Relaxed structures from a DFT study of interstitial C at the Lomer edge dislocation in Si (Fd-3m)

They can include metastable forms and reference structures, such as a clean host or a free molecule. Learned potentials proposed many of the starting structures, and made any amorphous part.

The defect in the dipole's cell (CSi560, charge -1, net moment 1 μB), relaxed in r2SCAN:
561
Lattice="19.118 -19.3038 -1.9265 19.1181 19.3038 1.9234 0 0 15.3992" pbc="T T T"
Si 19.196 -17.243 -0.002
Si 21.214 -15.861 -0.003
Si 17.385 -15.837 -0.002
Si 15.9 -11.668 -0.003
Si 19.632 -11.728 -0.003
Si 23.47 -11.724 -0.004
Si 12.122 -11.561 0.002
Si 25.451 -10.361 -0.004
Si 14.047 -10.292 -0.001
Si 17.79 -10.301 -0.002
Si 21.556 -10.332 -0.003
Si 8.279 -6.472 -0.001
Si 12.12 -6.473 -0.002
Si 15.838 -6.3 -0.003
Si 19.562 -6.152 0.009
Si 23.405 -6.148 -0.001
Si 31.299 -6.062 -0.018
Si 27.357 -6.036 -0.004
Si 10.2 -5.237 -0.002
Si 6.496 -5.022 -0.002
Si 13.904 -5.021 -0.003
Si 17.59 -4.801 -0.003
Si 21.428 -4.745 0.019
Si 25.294 -4.725 0.005
Si 33.346 -4.742 -0.006
Si 29.35 -4.617 -0.028
Si 9.007 -1.243 -0.002
Si 11.39 -1.242 -0.002
Si 5.414 -0.763 -0.001
Si 14.979 -0.76 -0.005
Si 1.543 -0.705 -0.001
Si 18.846 -0.694 -0.003
Si 22.712 -0.655 -0.01
Si 35.906 -0.663 -0.003
Si 26.667 -0.56 0.026
Si 31.964 -0.543 -0.004
Si 24.509 0.774 0.145
Si 27.185 -2.021 1.843
Si 18.852 -18.589 1.923
Si 17.577 -14.479 1.922
Si 21.393 -14.489 1.922
Si 19.531 -13.098 1.922
Si 23.395 -13.128 1.921
Si 15.826 -12.983 1.922
Si 10.194 -9.018 1.925
Si 14.055 -9.005 1.924
Si 17.799 -8.962 1.923
Si 21.562 -8.939 1.922
Si 25.456 -8.926 1.921
Si 29.32 -8.931 1.919
Si 8.265 -7.747 1.925
Si 12.127 -7.749 1.924
Si 15.9 -7.613 1.924
Si 23.483 -7.552 1.923
Si 19.646 -7.534 1.925
Si 27.39 -7.486 1.918
Si 10.201 -3.991 1.923
Si 6.589 -3.721 1.924
Si 13.815 -3.716 1.922
Si 17.406 -3.443 1.921
Si 25.183 -3.317 1.931
Si 33.48 -3.347 1.921
Si 29.385 -3.187 1.886
Si 8.511 -2.477 1.923
Si 11.89 -2.475 1.923
Si 4.992 -2.097 1.924
Si 15.411 -2.09 1.922
Si 19.209 -2.024 1.927
Si 35.579 -2.019 1.921
Si 31.588 -1.906 1.915
Si 7.937 1.898 1.923
Si 12.436 1.9 1.921
Si 3.937 2.026 1.924
Si 16.42 2.039 1.916
Si 20.224 2.129 1.889
Si 34.515 2.102 1.923
Si 27.594 2.417 1.944
Si 30.996 2.482 1.923
Si 10.188 3.114 1.921
Si 6.042 3.346 1.923
Si 14.325 3.352 1.921
Si 18.234 3.484 1.902
Si 22.066 3.49 1.942
Si 32.919 3.73 1.919
Si 29.272 3.959 1.936
Si 8.256 7.487 1.922
Si 12.127 7.485 1.92
Si 16.027 7.58 1.918
Si 19.858 7.587 1.913
Si 23.609 7.622 1.927
Si 27.374 7.74 1.922
Si 10.195 8.927 1.92
Si 14.054 8.937 1.919
Si 17.941 8.974 1.918
Si 21.721 8.987 1.923
Si 25.454 9.009 1.924
Si 29.308 9.007 1.921
Si 23.686 12.995 1.923
Si 16.118 13.139 1.922
Si 19.982 13.111 1.923
Si 18.119 14.5 1.923
Si 21.934 14.489 1.923
Si 21.266 -3.349 1.954
Si 23.099 -1.881 1.974
Si 25.64 3.629 2
Si 23.975 2.046 2.187
Si 19.194 -17.243 3.848
Si 21.212 -15.861 3.847
Si 17.381 -15.838 3.847
Si 15.9 -11.669 3.847
Si 19.632 -11.729 3.846
Si 23.471 -11.725 3.846
Si 12.122 -11.562 3.847
Si 25.452 -10.362 3.846
Si 14.047 -10.294 3.847
Si 17.79 -10.303 3.847
Si 21.557 -10.334 3.846
Si 12.123 -6.471 3.849
Si 15.843 -6.296 3.848
Si 19.564 -6.156 3.847
Si 23.421 -6.144 3.845
Si 31.302 -6.059 3.845
Si 27.375 -6.042 3.841
Si 10.202 -5.237 3.849
Si 6.497 -5.022 3.849
Si 13.908 -5.019 3.848
Si 17.599 -4.798 3.847
Si 21.434 -4.758 3.847
Si 25.328 -4.732 3.846
Si 33.352 -4.743 3.848
Si 29.356 -4.607 3.847
Si 9.005 -1.244 3.848
Si 11.386 -1.243 3.848
Si 5.414 -0.763 3.849
Si 14.964 -0.758 3.847
Si 1.544 -0.705 3.849
Si 18.787 -0.692 3.844
Si 35.91 -0.665 3.847
Si 31.968 -0.559 3.849
Si 22.611 -0.314 3.778
Si 7.548 0.546 3.848
Si 12.832 0.553 3.847
Si 3.607 0.671 3.849
Si 16.751 0.693 3.845
Si 20.483 0.837 3.833
Si 34.097 0.762 3.847
Si 28.155 1.168 3.846
Si 10.187 4.576 3.847
Si 6.167 4.746 3.848
Si 14.202 4.749 3.847
Si 18.077 4.834 3.844
Si 21.86 4.874 3.838
Si 33.016 5.03 3.846
Si 29.296 5.224 3.849
Si 8.229 6.04 3.847
Si 12.146 6.042 3.847
Si 16.087 6.185 3.846
Si 19.928 6.24 3.842
Si 23.666 6.306 3.85
Si 27.386 6.474 3.85
Si 31.22 6.462 3.848
Si 21.725 10.322 3.848
Si 25.459 10.293 3.849
Si 14.064 10.366 3.845
Si 17.954 10.356 3.848
Si 16.04 11.739 3.848
Si 19.882 11.745 3.848
Si 23.616 11.682 3.848
Si 12.145 11.809 3.843
Si 22.124 15.846 3.848
Si 18.301 15.87 3.848
Si 20.315 17.254 3.848
Si 8.281 -6.471 3.85
Si 27.055 -0.859 3.851
C 23.899 1.122 3.878
Si 30.532 1.247 3.851
Si 25.605 5.024 3.854
Si 25.027 -0.139 4.703
Si 23.869 2.134 5.559
Si 21.366 -3.294 5.705
Si 23.263 -1.795 5.669
Si 25.618 3.631 5.709
Si 18.851 -18.588 5.773
Si 17.576 -14.479 5.771
Si 21.393 -14.489 5.771
Si 19.53 -13.099 5.771
Si 23.395 -13.128 5.771
Si 15.824 -12.984 5.773
Si 10.196 -9.016 5.776
Si 14.055 -9.006 5.771
Si 17.799 -8.962 5.77
Si 21.564 -8.938 5.768
Si 25.456 -8.926 5.771
Si 29.319 -8.929 5.773
Si 8.265 -7.749 5.774
Si 12.128 -7.748 5.774
Si 15.9 -7.615 5.77
Si 23.484 -7.552 5.767
Si 19.647 -7.534 5.765
Si 27.389 -7.483 5.773
Si 10.209 -3.99 5.774
Si 6.593 -3.722 5.775
Si 13.827 -3.715 5.773
Si 17.439 -3.432 5.768
Si 25.268 -3.36 5.781
Si 33.495 -3.35 5.777
Si 29.436 -3.216 5.822
Si 8.516 -2.479 5.774
Si 11.899 -2.474 5.773
Si 4.996 -2.097 5.775
Si 15.429 -2.09 5.77
Si 27.284 -2.054 5.848
Si 19.257 -2.015 5.753
Si 35.587 -2.021 5.774
Si 31.608 -1.912 5.784
Si 7.936 1.899 5.773
Si 12.433 1.9 5.773
Si 3.936 2.026 5.774
Si 16.412 2.039 5.774
Si 20.213 2.12 5.791
Si 34.508 2.103 5.771
Si 27.569 2.404 5.752
Si 30.986 2.486 5.775
Si 10.186 3.115 5.774
Si 6.041 3.347 5.773
Si 14.319 3.353 5.773
Si 18.225 3.48 5.782
Si 21.99 3.561 5.779
Si 32.911 3.731 5.773
Si 29.25 3.954 5.759
Si 8.257 7.487 5.773
Si 12.127 7.486 5.773
Si 16.027 7.58 5.775
Si 19.86 7.584 5.78
Si 23.607 7.622 5.772
Si 27.374 7.739 5.778
Si 10.196 8.928 5.773
Si 14.054 8.938 5.774
Si 17.943 8.973 5.778
Si 21.72 8.987 5.774
Si 25.453 9.008 5.774
Si 29.307 9.006 5.776
Si 23.688 12.994 5.774
Si 16.122 13.137 5.775
Si 19.984 13.11 5.774
Si 18.122 14.5 5.774
Si 21.936 14.489 5.774
Si 24.528 0.784 7.509
Si 21.463 -4.725 7.642
Si 19.198 -17.243 7.698
Si 21.215 -15.86 7.697
Si 17.388 -15.836 7.697
Si 15.898 -11.669 7.697
Si 19.631 -11.728 7.694
Si 23.471 -11.724 7.695
Si 12.117 -11.568 7.691
Si 25.452 -10.361 7.696
Si 14.042 -10.297 7.693
Si 17.789 -10.303 7.694
Si 21.556 -10.332 7.693
Si 8.282 -6.474 7.7
Si 12.124 -6.475 7.701
Si 15.847 -6.297 7.693
Si 19.586 -6.133 7.667
Si 23.421 -6.149 7.691
Si 27.379 -6.052 7.709
Si 31.312 -6.071 7.719
Si 10.203 -5.238 7.698
Si 6.499 -5.024 7.7
Si 13.909 -5.022 7.697
Si 17.603 -4.798 7.688
Si 25.328 -4.749 7.704
Si 33.354 -4.744 7.705
Si 29.37 -4.633 7.738
Si 9.011 -1.241 7.697
Si 11.393 -1.242 7.698
Si 5.415 -0.762 7.699
Si 14.987 -0.759 7.694
Si 1.544 -0.705 7.699
Si 18.863 -0.688 7.684
Si 35.907 -0.662 7.697
Si 22.724 -0.626 7.676
Si 26.678 -0.576 7.652
Si 31.966 -0.543 7.701
Si 7.549 0.547 7.698
Si 12.846 0.551 7.696
Si 3.607 0.672 7.699
Si 16.787 0.685 7.692
Si 20.659 0.748 7.687
Si 34.097 0.769 7.698
Si 28.113 1.225 7.699
Si 30.496 1.239 7.692
Si 10.188 4.577 7.699
Si 6.168 4.746 7.698
Si 14.205 4.748 7.7
Si 18.078 4.835 7.709
Si 21.881 4.855 7.728
Si 25.561 4.951 7.657
Si 33.013 5.03 7.698
Si 29.287 5.212 7.682
Si 8.229 6.041 7.699
Si 12.149 6.041 7.7
Si 16.088 6.187 7.705
Si 19.941 6.225 7.711
Si 23.67 6.301 7.691
Si 27.348 6.422 7.675
Si 31.21 6.456 7.688
Si 21.727 10.321 7.7
Si 25.459 10.291 7.699
Si 14.064 10.366 7.701
Si 17.955 10.356 7.704
Si 16.04 11.74 7.703
Si 19.883 11.744 7.701
Si 23.617 11.681 7.699
Si 12.145 11.81 7.704
Si 22.128 15.845 7.699
Si 18.307 15.869 7.7
Si 20.32 17.253 7.698
Si 18.85 -18.588 9.623
Si 17.58 -14.477 9.622
Si 21.395 -14.488 9.621
Si 19.532 -13.096 9.621
Si 23.396 -13.127 9.621
Si 15.827 -12.983 9.623
Si 10.184 -9.039 9.623
Si 14.052 -9.011 9.62
Si 17.805 -8.952 9.61
Si 21.56 -8.937 9.617
Si 25.454 -8.927 9.623
Si 29.32 -8.933 9.629
Si 8.266 -7.753 9.624
Si 12.118 -7.763 9.621
Si 15.898 -7.616 9.617
Si 23.48 -7.553 9.616
Si 19.653 -7.518 9.599
Si 27.39 -7.491 9.631
Si 10.201 -3.991 9.622
Si 6.59 -3.72 9.623
Si 13.816 -3.717 9.621
Si 17.407 -3.445 9.615
Si 21.242 -3.406 9.602
Si 25.176 -3.338 9.618
Si 33.469 -3.338 9.624
Si 29.323 -3.118 9.624
Si 8.512 -2.475 9.622
Si 11.891 -2.476 9.622
Si 4.992 -2.096 9.624
Si 15.413 -2.093 9.618
Si 19.216 -2.035 9.608
Si 23.082 -1.989 9.594
Si 35.574 -2.017 9.623
Si 27.062 -1.888 9.614
Si 31.571 -1.895 9.625
Si 7.94 1.899 9.623
Si 12.449 1.899 9.622
Si 3.938 2.027 9.624
Si 16.447 2.032 9.62
Si 20.299 2.075 9.617
Si 24.08 2.079 9.558
Si 34.519 2.105 9.622
Si 27.603 2.465 9.617
Si 30.993 2.475 9.619
Si 10.194 3.114 9.623
Si 6.044 3.347 9.623
Si 14.341 3.348 9.622
Si 18.283 3.451 9.622
Si 22.113 3.473 9.628
Si 25.672 3.701 9.617
Si 32.917 3.724 9.621
Si 29.294 3.98 9.617
Si 8.257 7.488 9.624
Si 12.128 7.486 9.625
Si 16.029 7.581 9.63
Si 19.866 7.578 9.637
Si 23.614 7.614 9.621
Si 27.36 7.71 9.606
Si 10.196 8.928 9.626
Si 14.055 8.938 9.629
Si 17.947 8.969 9.632
Si 21.725 8.981 9.623
Si 25.456 9.002 9.621
Si 29.294 8.987 9.613
Si 23.689 12.992 9.625
Si 16.123 13.138 9.629
Si 19.986 13.109 9.626
Si 18.124 14.499 9.626
Si 21.938 14.488 9.625
Si 19.199 -17.243 11.547
Si 21.216 -15.86 11.546
Si 17.389 -15.835 11.547
Si 15.905 -11.662 11.544
Si 19.631 -11.726 11.545
Si 23.469 -11.724 11.545
Si 25.45 -10.362 11.546
Si 14.045 -10.295 11.548
Si 17.797 -10.291 11.541
Si 21.554 -10.33 11.544
Si 8.279 -6.474 11.547
Si 12.117 -6.477 11.542
Si 15.835 -6.302 11.543
Si 19.548 -6.171 11.539
Si 23.403 -6.154 11.543
Si 27.355 -6.033 11.548
Si 31.28 -6.037 11.549
Si 10.199 -5.239 11.547
Si 6.497 -5.023 11.547
Si 13.901 -5.024 11.543
Si 17.588 -4.803 11.541
Si 21.41 -4.779 11.534
Si 25.296 -4.731 11.545
Si 33.339 -4.736 11.548
Si 9.009 -1.242 11.547
Si 11.392 -1.242 11.547
Si 5.414 -0.762 11.549
Si 14.984 -0.76 11.544
Si 1.542 -0.705 11.549
Si 18.856 -0.699 11.539
Si 22.727 -0.658 11.532
Si 35.905 -0.662 11.547
Si 26.653 -0.546 11.549
Si 31.96 -0.541 11.548
Si 7.549 0.547 11.548
Si 12.847 0.549 11.546
Si 3.606 0.672 11.549
Si 16.789 0.678 11.543
Si 20.661 0.727 11.538
Si 34.095 0.77 11.547
Si 28.112 1.241 11.547
Si 30.496 1.245 11.547
Si 10.193 4.576 11.547
Si 6.169 4.746 11.548
Si 14.215 4.745 11.547
Si 18.105 4.816 11.546
Si 25.596 5.005 11.547
Si 33.016 5.028 11.546
Si 29.304 5.227 11.545
Si 8.232 6.04 11.548
Si 12.155 6.039 11.548
Si 16.107 6.173 11.547
Si 27.378 6.456 11.549
Si 31.224 6.467 11.545
Si 25.463 10.284 11.549
Si 23.621 11.676 11.549
Si 22.123 15.847 11.548
Si 18.297 15.872 11.549
Si 20.314 17.255 11.548
Si 12.12 -11.567 11.552
Si 29.319 -4.573 11.55
Si 24.523 0.782 11.552
Si 21.923 4.817 11.558
Si 19.972 6.201 11.555
Si 23.677 6.306 11.551
Si 21.732 10.315 11.55
Si 14.066 10.365 11.557
Si 17.956 10.357 11.554
Si 16.041 11.739 11.554
Si 19.887 11.74 11.55
Si 12.147 11.803 11.564
Si 18.851 -18.589 13.472
Si 17.578 -14.478 13.472
Si 21.393 -14.488 13.471
Si 19.531 -13.096 13.471
Si 23.395 -13.128 13.47
Si 15.828 -12.979 13.469
Si 10.195 -9.017 13.471
Si 14.054 -9.007 13.472
Si 17.801 -8.958 13.474
Si 21.558 -8.939 13.471
Si 25.45 -8.925 13.471
Si 29.314 -8.927 13.47
Si 8.265 -7.748 13.474
Si 12.127 -7.748 13.471
Si 15.899 -7.615 13.471
Si 23.475 -7.552 13.472
Si 19.647 -7.527 13.476
Si 27.38 -7.48 13.471
Si 10.2 -3.992 13.472
Si 6.588 -3.721 13.472
Si 13.811 -3.721 13.469
Si 17.399 -3.448 13.468
Si 21.228 -3.413 13.467
Si 25.163 -3.337 13.472
Si 33.466 -3.338 13.472
Si 29.316 -3.115 13.475
Si 8.511 -2.476 13.472
Si 11.888 -2.477 13.472
Si 4.991 -2.097 13.473
Si 15.407 -2.095 13.469
Si 19.206 -2.037 13.469
Si 23.067 -2 13.461
Si 35.572 -2.017 13.471
Si 27.051 -1.89 13.48
Si 31.569 -1.895 13.472
Si 7.94 1.898 13.472
Si 12.448 1.899 13.471
Si 3.938 2.026 13.473
Si 16.446 2.03 13.468
Si 20.302 2.066 13.467
Si 24.105 2.088 13.541
Si 34.521 2.105 13.471
Si 27.614 2.47 13.475
Si 30.998 2.477 13.474
Si 10.194 3.113 13.471
Si 6.044 3.347 13.472
Si 14.342 3.348 13.471
Si 18.285 3.448 13.468
Si 22.119 3.462 13.489
Si 25.69 3.714 13.486
Si 32.92 3.725 13.472
Si 29.303 3.985 13.475
Si 8.256 7.487 13.473
Si 12.13 7.483 13.474
Si 16.032 7.578 13.467
Si 19.873 7.571 13.475
Si 23.617 7.611 13.481
Si 27.364 7.709 13.491
Si 10.197 8.923 13.476
Si 14.06 8.93 13.471
Si 17.952 8.964 13.474
Si 21.728 8.978 13.477
Si 25.458 9.001 13.477
Si 29.296 8.988 13.481
Si 23.687 12.994 13.471
Si 16.112 13.145 13.474
Si 19.981 13.111 13.473
Si 18.117 14.501 13.473
Si 21.934 14.489 13.472
Si 7.548 0.546 15.397
Si 12.843 0.55 15.396
Si 3.606 0.672 15.398
Si 16.78 0.683 15.395
Si 20.644 0.74 15.401
Si 34.097 0.77 15.396
Si 28.116 1.232 15.397
Si 30.5 1.242 15.4
Si 10.19 4.576 15.396
Si 6.168 4.746 15.397
Si 14.209 4.747 15.394
Si 18.082 4.835 15.379
Si 21.907 4.824 15.406
Si 33.018 5.032 15.395
Si 29.296 5.216 15.412
Si 8.23 6.039 15.397
Si 12.152 6.038 15.396
Si 16.092 6.185 15.389
Si 19.959 6.207 15.397
Si 23.676 6.296 15.41
Si 27.356 6.423 15.424
Si 31.217 6.461 15.403
Si 21.727 10.322 15.397
Si 25.459 10.292 15.398
Si 14.063 10.365 15.391
Si 17.952 10.359 15.394
Si 16.037 11.741 15.395
Si 19.882 11.744 15.397
Si 23.617 11.682 15.396
Si 12.143 11.806 15.388
Si 22.122 15.846 15.397
Si 18.296 15.872 15.398
Si 20.313 17.254 15.397
Si 25.572 4.952 15.45
